Relaxed crystal structures

AuTl2Sn3 (Cm), relaxed in r2SCAN:
{"group": "Cm", "cell": {"a": 11.614, "b": 4.575, "c": 8.538, "beta": 132.17}, "sites": [["Au", "2a", 0, 0, 0], ["Tl", "2a", 0.265, 0, 0.9294], ["Tl", "2a", 0.454, 0, 0.6527], ["Sn", "2a", 0.6838, 0, 0.2018], ["Sn", "2a", 0.718, 0, 0.5827], ["Sn", "2a", 1.0016, 0, 0.334]]}

Ta2AuAl3 (P63/mmc), relaxed in r2SCAN:
{"group": "P6_3/mmc", "cell": {"a": 5.187, "c": 8.117}, "sites": [["Ta", "4f", "1/3", "2/3", 0.0723], ["Au", "2a", 0, 0, 0], ["Al", "6h", 0.8271, 0.6542, 0.25]]}

Ta2AuAl3 (P63/mmc), relaxed in PBEsol:
{"group": "P6_3/mmc", "cell": {"a": 5.169, "c": 8.095}, "sites": [["Ta", "4f", "1/3", "2/3", 0.0725], ["Au", "2a", 0, 0, 0], ["Al", "6h", 0.827, 0.654, 0.25]]}

Ca2Rh3Au (R-3m), relaxed in r2SCAN:
{"group": "R-3m", "cell": {"a": 5.353, "c": 13.314}, "sites": [["Ca", "6c", 0, 0, 0.3783], ["Rh", "9d", 0.5, 0, 0.5], ["Au", "3a", 0, 0, 0]]}

Ca2Rh3Au (R-3m), relaxed in PBEsol:
{"group": "R-3m", "cell": {"a": 5.323, "c": 13.133}, "sites": [["Ca", "6c", 0, 0, 0.3774], ["Rh", "9d", 0.5, 0, 0.5], ["Au", "3a", 0, 0, 0]]}

Li3AuTl2 (P4/mmm), relaxed in r2SCAN:
{"group": "P4/mmm", "cell": {"a": 3.365, "c": 9.785}, "sites": [["Li", "1a", 0, 0, 0], ["Li", "2g", 0, 0, 0.3624], ["Au", "1d", 0.5, 0.5, 0.5], ["Tl", "2h", 0.5, 0.5, 0.1853]]}

Li3AuTl2 (P3m1), relaxed in r2SCAN:
{"group": "P3m1", "cell": {"a": 4.682, "c": 6.066}, "sites": [["Li", "1a", 0, 0, 0], ["Li", "1b", "1/3", "2/3", 0.1637], ["Au", "1c", "2/3", "1/3", 0.2872], ["Tl", "1a", 0, 0, 0.478], ["Li", "1b", "1/3", "2/3", 0.6336], ["Tl", "1c", "2/3", "1/3", 0.8144]]}

Li3AuTl2 (Cm), no spin, relaxed in r2SCAN:
{"group": "Cm", "cell": {"a": 9.565, "b": 3.816, "c": 6.647, "beta": 108.56}, "sites": [["Li", "2a", 0, 0, 0], ["Li", "2a", 0.3239, 0, 0.1602], ["Au", "2a", 0.6532, 0, 0.2801], ["Tl", "2a", -0.0141, 0, 0.4655], ["Li", "2a", 0.3098, 0, 0.6145], ["Tl", "2a", 0.6729, 0, 0.8368]]}

Ir2AuBe3 (P4/mmm), relaxed in r2SCAN:
{"group": "P4/mmm", "cell": {"a": 2.859, "c": 8.417}, "sites": [["Ir", "2g", 0, 0, 0.3355], ["Au", "1a", 0, 0, 0], ["Be", "1d", 0.5, 0.5, 0.5], ["Be", "2h", 0.5, 0.5, 0.2011]]}

Os2AuBe3 (P4/mmm), relaxed in r2SCAN:
{"group": "P4/mmm", "cell": {"a": 2.865, "c": 8.409}, "sites": [["Os", "2g", 0, 0, 0.3435], ["Au", "1a", 0, 0, 0], ["Be", "1d", 0.5, 0.5, 0.5], ["Be", "2h", 0.5, 0.5, 0.2002]]}
